Relaxed structures: amorphous Ti81Hf19 oxide

A learned potential made each cell by melting and quenching, and DFT then relaxed it at 0 K.

A cell of the glass, with its volume free (Hf6O66Ti27), relaxed in r2SCAN+rVV10:
99
Lattice="10.4346 0 0 0 10.4346 0 0 0 10.4346" pbc="T T T"
O 7.699 5.199 0.003
O 5.98 2.594 0.112
Ti 4.47 6.534 0.237
O 6.777 10.273 0.175
O 10.351 6.037 0.317
Ti 10.379 7.889 0.513
O 0.243 3.286 0.606
O 5.971 7.739 0.629
O 5.021 4.794 0.704
Ti 9.806 1.437 0.895
Ti 2.449 0.192 1.045
O 3.088 1.987 1.042
O 2.283 4.561 1.029
Ti 9.015 4.617 1.026
Ti 7.426 8.768 1.149
O 4.227 9.73 1.269
O 8.456 2.857 1.392
O 3.312 6.972 1.501
O 1.417 8.941 1.608
Hf 4.776 3.007 1.772
O 8.635 0.49 1.881
Ti 1.761 3.185 1.936
O 9.047 7.992 1.948
O 0.92 1.274 2.273
O 5.67 1.219 2.542
O 8.582 5.427 2.561
Ti 7.509 1.835 2.827
Ti 2.321 7.82 2.766
O 6.359 3.515 2.884
O 0.918 6.723 2.906
O 6.697 9.063 2.85
Ti 4.812 10.028 3.15
O 3.087 0.249 3.15
O 3.339 3.45 3.171
O 0.777 3.773 3.488
O 5.92 6.049 3.53
Hf 9.563 6.861 3.694
O 3.984 8.224 3.732
O 8.447 3.149 3.909
Ti 1.432 0.665 4.017
Ti 7.175 4.749 4.056
O 7.724 0.791 4.338
O 3.051 5.835 4.397
O 1.293 9.287 4.477
Ti 2.4 4.171 4.637
Ti 4.677 6.747 4.595
Ti 7.431 9.528 4.611
O 9.083 8.577 4.68
O 10.22 1.212 4.781
Ti 9.978 2.958 4.832
O 5.52 9.99 4.889
O 8.702 5.559 5.036
O 2.181 1.984 5.053
O 6.387 4.34 5.633
O 0.322 6.853 5.584
O 0.788 4.031 5.948
O 5.904 7.22 5.897
Ti 0.324 8.614 5.896
O 5.47 1.793 6.104
O 3.345 3.876 6.236
O 8.811 3.337 6.441
O 7.387 9.442 6.512
Ti 5.849 0.121 6.79
Hf 9.815 5.345 6.833
Ti 2.13 2.354 6.938
Ti 6.543 2.998 6.859
O 3.659 6.476 7.022
O 1.866 8.663 7.096
O 4.646 9.207 7.327
O 2.741 0.815 7.407
O 9.944 9.432 7.435
O 7.516 1.313 7.533
O 8.675 6.86 7.616
Ti 5.283 7.493 7.559
O 0.435 1.633 7.683
Ti 3.778 4.725 7.88
O 0.996 6.011 8.018
Ti 9.237 2.444 8.068
O 5.165 3.557 8.095
Ti 8.341 8.5 8.108
Ti 2.273 7.308 8.289
O 2.378 3.493 8.491
Hf 1.291 10.255 8.484
O 9.942 4.079 8.593
O 5.441 0.718 8.655
O 7.474 3.334 8.665
O 6.574 8.398 8.684
O 5.486 5.869 8.799
O 3.951 7.834 9.295
O 2.999 5.717 9.417
Ti 6.945 1.417 9.485
O 1.132 8.259 9.505
O 8.891 1.364 9.634
Ti 6.264 4.383 9.664
Hf 1.216 4.68 9.713
O 2.977 10.247 9.714
Hf 4.938 9.53 9.783
O 8.904 8.576 9.999
O 0.718 0.452 10.363

A cell of the glass, with its volume free (Hf7O68Ti27), relaxed in r2SCAN+rVV10:
102
Lattice="10.5787 0 0 0 10.5787 0 0 0 10.5787" pbc="T T T"
Ti 3.349 6.164 0.132
O 0.633 4.971 0.177
O 3.73 7.872 0.224
O 8.351 8.884 0.291
Ti 10.437 9.2 0.266
Hf 3.472 9.875 0.276
Ti 8.653 1.392 0.352
O 6.721 4.3 0.511
O 3.028 3.776 0.614
Ti 4.967 3.619 0.703
Ti 1.355 3.266 0.839
O 9.346 3.02 0.871
O 6.401 7.368 1.032
O 5.512 9.766 1.018
O 7.053 1.081 1.069
O 9.012 5.642 1.214
O 1.47 9.633 1.182
O 10.31 7.723 1.446
O 4.526 5.364 1.644
O 2.18 6.466 1.734
O 1.051 1.772 1.834
Ti 0.385 5.932 1.831
Hf 8.285 7.473 1.803
O 3.615 0.382 2.043
Ti 5.653 0.772 2.135
O 9.235 0.936 2.334
O 5.22 2.709 2.393
O 0.511 4.175 2.471
Ti 5.616 6.472 2.495
Hf 1.772 0.237 2.877
Ti 9.841 2.784 2.874
O 7.303 6.293 3.276
O 8.404 8.786 3.271
O 8.526 3.768 3.496
Ti 2.523 7.272 3.461
O 4.439 7.452 3.456
O 6.798 0.472 3.57
O 2.804 3.223 3.691
O 0.629 6.58 3.666
Ti 8.82 10.38 3.768
O 2.227 8.958 3.891
Ti 4.553 3.235 4.133
O 0.067 10.114 4.242
O 5.354 5.087 4.341
O 0.057 2.236 4.419
O 4.688 1.319 4.67
O 2.249 0.833 4.769
Hf 7.504 4.823 4.845
O 6.479 2.948 5.042
O 2.788 6.345 5.048
Ti 1.609 2.85 5.152
Ti 6.478 1.147 5.381
O 9.216 6.258 5.445
O 8.174 0.016 5.543
Ti 0.469 6.18 5.484
Ti 4.565 6.485 5.472
O 0.925 4.465 5.649
Ti 1.288 9.731 5.666
O 3.701 3.3 5.907
O 5.065 8.113 6.055
O 1.108 7.901 6.223
Ti 3.621 1.075 6.267
O 8.549 4.023 6.391
O 6.919 6.109 6.583
O 2.974 9.979 6.623
O 5.379 0.146 6.769
O 1.805 1.892 6.849
O 4.462 5.659 7.091
O 0.235 10.148 7.14
O 7.276 1.585 7.17
Ti 8.624 6.58 7.283
O 8.668 8.323 7.42
Hf 8.72 10.396 7.448
Ti 4.015 3.839 7.644
Ti 4.6 8.98 7.581
O 9.7 1.66 7.712
O 0.082 6.117 7.669
Ti 8.477 2.995 7.801
O 4.16 1.961 7.932
O 6.021 3.857 8.1
O 2.325 4.2 8.067
Ti 1.404 7.574 8.151
O 3.117 8.131 8.153
Ti 6.048 5.702 8.375
Hf 1 1.124 8.514
O 5.853 7.822 8.75
Hf 5.926 1.303 8.761
O 9.516 4.129 8.941
Ti 0.799 4.711 8.913
O 7.8 5.903 8.998
O 7.354 10.291 8.999
O 0.381 8.477 9.339
O 4.906 10.07 9.261
O 1.988 6.271 9.356
O 2.358 0.169 9.494
O 7.735 2.359 9.561
O 0.99 2.782 9.638
O 4.61 5.234 9.664
O 9.997 0.338 10.054
Ti 6.486 8.936 10.148
O 4.999 2.06 10.416
Ti 8.389 4.457 10.528

A cell of the glass, with its volume free (Hf6O66Ti27), relaxed in r2SCAN+rVV10:
99
Lattice="10.332 0 0 0 10.332 0 0 0 10.332" pbc="T T T"
O 4.482 3.089 0.021
O 9.703 8.33 0.169
Ti 5.797 9.046 0.299
Hf 6.666 3.692 0.497
Ti 2.043 6.302 0.639
Ti 0.681 1.161 0.692
O 3.882 6.231 0.87
O 3.651 8.856 0.915
Hf 9.971 4.071 0.951
O 9.237 0.383 1.094
O 2.532 1.792 1.126
O 8.212 5.233 1.07
O 6.589 7.644 1.109
O 8.365 2.79 1.156
O 1.931 4.312 1.155
Ti 4.471 1.335 1.658
Ti 9.728 8.991 1.774
O 1.11 9.791 1.863
O 6.174 10.109 1.876
O 6.062 2.278 1.976
O 0.384 2.339 2.134
O 5.949 4.88 2.157
Ti 7.424 6.425 2.16
O 1.943 7.227 2.314
Hf 7.85 1.246 2.43
Ti 2.747 9.026 2.43
O 9.14 7.268 2.588
Ti 2.002 3.172 2.719
O 0.179 4.769 2.732
O 3.819 2.67 2.947
O 3.917 0.124 2.983
Ti 4.891 4.169 3.415
O 3.004 4.821 3.351
O 4.107 7.994 3.408
O 8.792 9.912 3.456
Ti 5.509 9.264 3.679
O 6.715 7.912 3.841
O 7.812 5.603 3.94
Ti 9.857 5.969 3.911
Ti 2.997 6.534 3.935
O 8.539 2.333 4.026
O 6.595 0.614 4.245
O 1.504 2.652 4.55
O 4.958 5.743 4.465
O 1.189 6.455 4.547
O 5.984 3.232 4.698
O 2.038 9.109 4.777
Ti 7.815 3.942 5.047
O 9.655 4.41 5.081
Ti 8.245 10.324 5.175
Ti 10.188 2.625 5.407
Ti 7.469 7.037 5.412
O 9.348 7.147 5.443
O 4.954 9.563 5.502
O 3.799 1.501 5.558
Ti 5.593 1.627 5.687
O 9.742 0.74 5.917
O 3.104 6.799 5.887
Ti 3.062 9.964 5.983
O 3.463 4.157 6.114
O 7.725 8.839 6.114
O 7.286 5.272 6.328
Ti 4.49 5.71 6.252
Hf 1.061 7.615 6.251
Ti 2.467 2.706 6.447
O 8.27 2.896 6.485
O 5.922 7.269 6.59
O 6.97 0.647 6.781
O 1.791 0.786 6.764
O 0.713 3.051 6.927
O 5.648 2.546 7.324
O 2.552 8.744 7.327
Hf 6.041 9.12 7.398
O 10.26 8.849 7.619
O 0.705 6.354 7.662
Ti 0.256 0.268 7.77
O 4.413 0.074 7.86
O 5.147 5.251 7.896
Ti 7.697 2.066 8.062
O 3.072 2.478 8.321
Ti 7.152 5.425 8.253
O 9.154 1.137 8.526
O 8.36 6.719 8.527
Ti 4.797 1.791 8.829
O 7.865 3.896 8.918
Ti 10.118 7.118 9.036
O 4.745 7.977 9.06
O 2.828 5.1 9.28
Hf 3.023 9.316 9.258
O 6.825 9.436 9.252
O 1.358 0.173 9.414
Ti 4.486 6.118 9.517
O 6.555 1.909 9.577
O 1.862 7.672 9.751
O 0.666 2.741 9.945
Ti 2.584 3.395 9.917
O 6.166 5.518 9.948
O 4.456 0.447 10.239
O 0.236 5.759 10.266

A cell of the glass, with its volume free (Hf6O66Ti27), relaxed in r2SCAN+rVV10:
99
Lattice="10.3082 0 0 0 10.3082 0 0 0 10.3082" pbc="T T T"
O 10.029 5.529 0.034
Ti 8.214 1.686 0.257
O 5.063 7.124 0.315
Ti 1.135 8.216 0.291
O 7.745 10.138 0.306
O 4.819 2.321 0.529
Ti 1.587 4.87 0.584
O 0.996 3.046 0.758
O 7.839 5.916 1.177
O 9.868 8.63 1.211
O 2.581 8.711 1.178
O 1.223 0.6 1.321
O 5.522 4.665 1.338
O 7.196 2.797 1.425
Ti 3.778 3.318 1.675
O 1.028 6.567 1.697
O 9.186 1.164 1.846
O 6.765 8.277 1.804
Ti 5.923 6.433 1.9
Ti 8.546 9.64 1.998
Ti 9.548 5.88 2.057
O 2.661 4.841 2.229
O 2.769 2.036 2.36
O 9.881 4.224 2.541
Ti 2.448 10.094 2.64
Hf 0.579 2.253 2.687
O 4.607 7.174 2.924
O 6.972 0.122 3.023
Ti 6.523 3.611 2.98
Hf 2.587 6.662 3.136
O 4.705 3.426 3.362
O 8.948 7.03 3.447
O 4.119 9.911 3.391
O 6.747 5.407 3.492
O 1.717 8.51 3.478
Ti 5.801 9.117 3.454
O 1.404 0.653 3.929
O 9.165 9.654 3.881
O 7.142 2.596 4.245
O 0.834 6.187 4.251
O 1.514 3.459 4.389
O 9.775 1.915 4.497
O 6.687 7.909 4.596
Hf 0.026 8.217 4.667
Hf 8.05 0.926 4.775
Ti 7.779 6.255 4.828
O 3.3 5.745 4.914
Ti 3.675 3.666 4.99
O 3.541 1.745 5.055
O 8.945 4.859 5.134
Ti 0.404 4.765 5.327
O 5.97 10.097 5.308
Hf 1.307 1.81 5.664
Ti 4.168 0.22 5.818
O 5.127 3.97 5.864
O 9.003 7.309 5.943
O 4.219 8.364 5.876
O 1.637 8.008 5.974
O 6.549 6.335 6.436
Ti 3.038 6.934 6.358
Ti 6.063 8.252 6.438
O 2.224 0.253 6.646
O 8.23 1.258 6.745
O 2.628 3.301 6.668
O 10.053 9.404 6.715
O 0.002 3.029 6.787
O 1.254 5.703 6.759
O 7.475 3.79 7.145
Ti 6.004 4.701 7.307
O 4.75 0.67 7.416
O 7.415 9.044 7.395
Ti 8.917 8.004 7.642
Ti 1.401 9.191 7.574
Ti 8.792 2.6 7.718
O 3.887 5.633 7.741
O 9.147 5.841 7.973
O 2.892 8.021 8.063
O 5.378 7.869 8.279
Ti 3.067 3.624 8.428
O 4.987 3.34 8.488
Ti 0.605 5.889 8.456
O 0.273 7.818 8.651
O 1.35 4.253 8.908
O 2.792 1.879 9.134
Ti 3.959 6.895 9.095
Ti 4.841 1.234 9.192
O 6.383 5.266 9.176
O 9.703 1.608 9.299
O 6.703 1.73 9.344
O 7.997 7.528 9.347
O 1.344 9.882 9.345
Ti 8.239 5.628 9.648
O 8.183 3.612 9.656
O 2.078 6.554 9.82
Ti 1.161 1.377 9.993
Hf 6.398 8.627 9.99
O 4.93 9.995 10.002
Ti 6.206 3.582 10.101
O 3.32 4.354 10.275

A cell of the glass, with its volume free (Hf7O68Ti27), relaxed in r2SCAN+rVV10:
102
Lattice="10.4213 0 0 0 10.4213 0 0 0 10.4213" pbc="T T T"
O 9.556 8.252 0.008
O 10.095 4.831 0.2
O 4.527 0.404 0.441
O 4.671 8.373 0.386
Ti 3.884 3.892 0.507
O 5.229 5.352 0.463
O 1.718 1.178 0.791
Hf 2.784 9.474 0.799
O 9.155 0.555 1.025
Ti 6.967 5.65 0.98
O 2.825 5.331 1.339
O 0.692 6.471 1.45
Ti 8.118 2.217 1.514
O 7.782 4.072 1.654
O 4.358 2.744 1.776
O 0.904 9.537 1.835
O 8.619 6.37 1.913
Hf 9.945 8.115 1.976
Ti 0.384 0.993 2.089
Ti 9.764 4.732 2.067
Ti 4.974 1.022 2.185
O 9.891 2.754 2.182
O 3.083 7.792 2.198
O 6.134 9.686 2.382
O 6.178 6.66 2.527
O 6.861 1.524 2.596
Ti 4.98 8.153 2.565
O 3.519 10.203 2.594
Ti 2.166 6.302 2.782
O 0.867 4.681 3.201
O 8.36 8.535 3.205
O 9.221 0.52 3.561
O 0.53 7.256 3.618
O 1.304 0.966 3.705
Ti 7.491 10.332 3.671
Hf 7.818 6.667 3.903
O 8.943 4.971 3.976
O 4.738 1.155 4.087
O 3.318 5.813 4.157
O 4.866 8.317 4.288
Hf 3.021 0.133 4.654
O 5.251 3.96 4.73
O 2.309 8.701 4.784
Ti 0.169 4.411 4.898
O 7.106 1.575 5.043
Ti 10.409 0.854 5.191
O 1.616 3.294 5.158
O 9.672 2.622 5.257
Ti 0.916 7.815 5.337
O 10.238 9.279 5.331
O 7.038 9.413 5.286
Ti 5.427 2.352 5.422
O 6.308 6.39 5.379
Ti 4.401 5.416 5.488
O 8.81 7.152 5.649
O 0.962 5.829 5.871
O 1.576 0.798 6.175
O 3.846 1.854 6.319
Hf 5.45 8.287 6.28
Ti 8.637 9.024 6.35
O 4.122 9.832 6.312
O 8.943 0.537 6.441
Ti 8.165 2.342 6.371
O 3.953 6.897 6.643
Ti 2.181 2.796 6.762
O 8.583 4.372 6.769
O 3.188 4.521 6.78
O 6.353 2.909 7.011
Ti 7.623 6.015 6.978
O 1.574 7.889 7.299
Ti 2.226 6.057 7.445
O 7.293 8.047 7.367
Ti 3.764 0.447 7.834
O 0.648 3.076 7.834
O 6.037 5.83 7.878
O 9.62 8.761 7.928
O 8.364 2.142 8.238
O 5.133 8.627 8.411
O 5.413 0.76 8.489
O 2.712 1.853 8.464
O 0.815 5.524 8.55
O 8.771 6.235 8.451
Hf 9.462 4.185 8.741
Ti 1.023 8.904 8.754
Ti 6.479 2.854 8.953
O 2.705 9.833 9.035
O 0.254 0.31 9.092
O 3.138 6.018 9.16
Ti 8.374 7.926 9.167
Hf 4.992 6.764 9.325
O 4.812 3.293 9.476
O 7.478 4.258 9.529
O 7.557 9.776 9.497
Ti 8.959 0.791 9.56
Ti 1.259 2.114 9.599
Ti 5.708 9.809 9.784
O 9.861 2.492 10.028
O 1.664 7.926 10.121
O 2.075 3.693 10.212
O 6.957 7.086 10.187
Ti 1.473 5.673 10.346
O 7.163 1.771 10.403

A cell of the glass, with its volume free (Hf6O66Ti27), relaxed in r2SCAN+rVV10:
99
Lattice="10.4956 0 0 0 10.4956 0 0 0 10.4956" pbc="T T T"
O 0.713 1.681 0.108
Hf 10.221 3.444 0.113
Ti 2.12 6.037 0.074
O 1.705 4.128 0.184
Ti 4.493 0.112 0.313
O 8.471 4.463 0.325
O 3.198 1.518 0.381
Ti 3.416 3.423 0.429
O 10.249 8.44 0.527
Hf 9.925 0.034 0.551
O 5.194 8.892 0.762
O 3.805 5.385 0.88
O 1.34 10.251 1.437
O 1.37 6.393 1.617
Ti 1.379 8.288 1.775
O 4.596 3.263 1.86
O 7.127 2.525 1.986
O 10.05 3.51 2.175
O 4.628 0.433 2.25
O 6.629 5.246 2.264
O 9.097 0 2.393
Ti 8.105 3.96 2.445
Ti 4.67 5.11 2.544
O 3.049 8.877 2.565
Ti 2.521 0.598 2.68
O 1.942 2.357 2.689
O 6.847 8.895 2.824
Ti 4.834 8.85 2.961
O 8.967 5.963 3.05
O 5.067 7.018 3.055
Hf 5.632 2.092 3.264
O 0.402 8.095 3.257
Hf 7.179 6.911 3.402
Ti 0.631 3.161 3.645
O 3.205 5.048 3.601
Ti 8.099 10.003 3.733
O 1.541 0.036 4.013
Ti 10.223 6.661 4.148
O 8.201 3.539 4.17
O 5.415 3.921 4.186
O 7.061 1.024 4.328
O 10.079 1.823 4.331
O 0.724 4.977 4.302
O 3.922 1.47 4.379
O 8.624 8.119 4.421
O 4.992 9.319 4.738
O 2.003 7.195 5.103
Ti 2.428 5.472 5.172
O 6.779 6.179 5.191
O 9.007 10.427 5.411
Ti 0.477 0.462 5.48
O 1.709 2.505 5.488
Hf 8.474 2.123 5.663
Ti 5.82 4.819 5.762
Ti 3.347 1.608 6.028
O 0.318 9.12 6.035
O 4.124 5.624 6.073
O 9.83 6.667 6.056
Ti 2.131 8.673 6.235
O 6.838 3.237 6.309
Ti 8.984 8.532 6.319
O 2.296 0.048 6.373
O 9.778 3.935 6.364
O 7.167 8.935 6.528
Ti 5.454 9.467 6.536
O 4.241 3.127 6.726
O 4.998 0.76 6.949
O 10.212 1.488 6.914
O 3.909 8.403 6.889
O 1.94 4.734 6.982
Ti 0.766 2.994 7.165
O 7.523 1.259 7.57
Ti 5.833 2.517 7.644
Ti 9.95 5.436 7.566
Ti 3.736 4.802 7.824
O 5.716 4.859 7.82
O 1.79 8.16 7.938
O 2.108 1.996 8.131
O 9.347 8.164 8.121
O 8.315 5.514 8.155
O 5.491 8.638 8.612
O 10.476 3.832 8.661
Ti 3.543 8.182 8.791
O 3.523 6.29 8.907
O 6.734 2.963 9.243
O 0.53 6.242 9.213
Ti 0.27 8.123 9.246
O 0.522 10.098 9.221
O 4.089 3.596 9.277
Ti 7.56 1.165 9.377
O 3.335 10.015 9.412
Ti 1.894 0.827 9.475
Hf 7.055 5.019 9.533
O 5.795 0.728 9.855
Ti 6.59 8.598 10.054
O 8.027 9.88 10.071
O 6.885 6.878 10.297
O 8.914 1.794 10.36
O 2.276 7.936 10.37
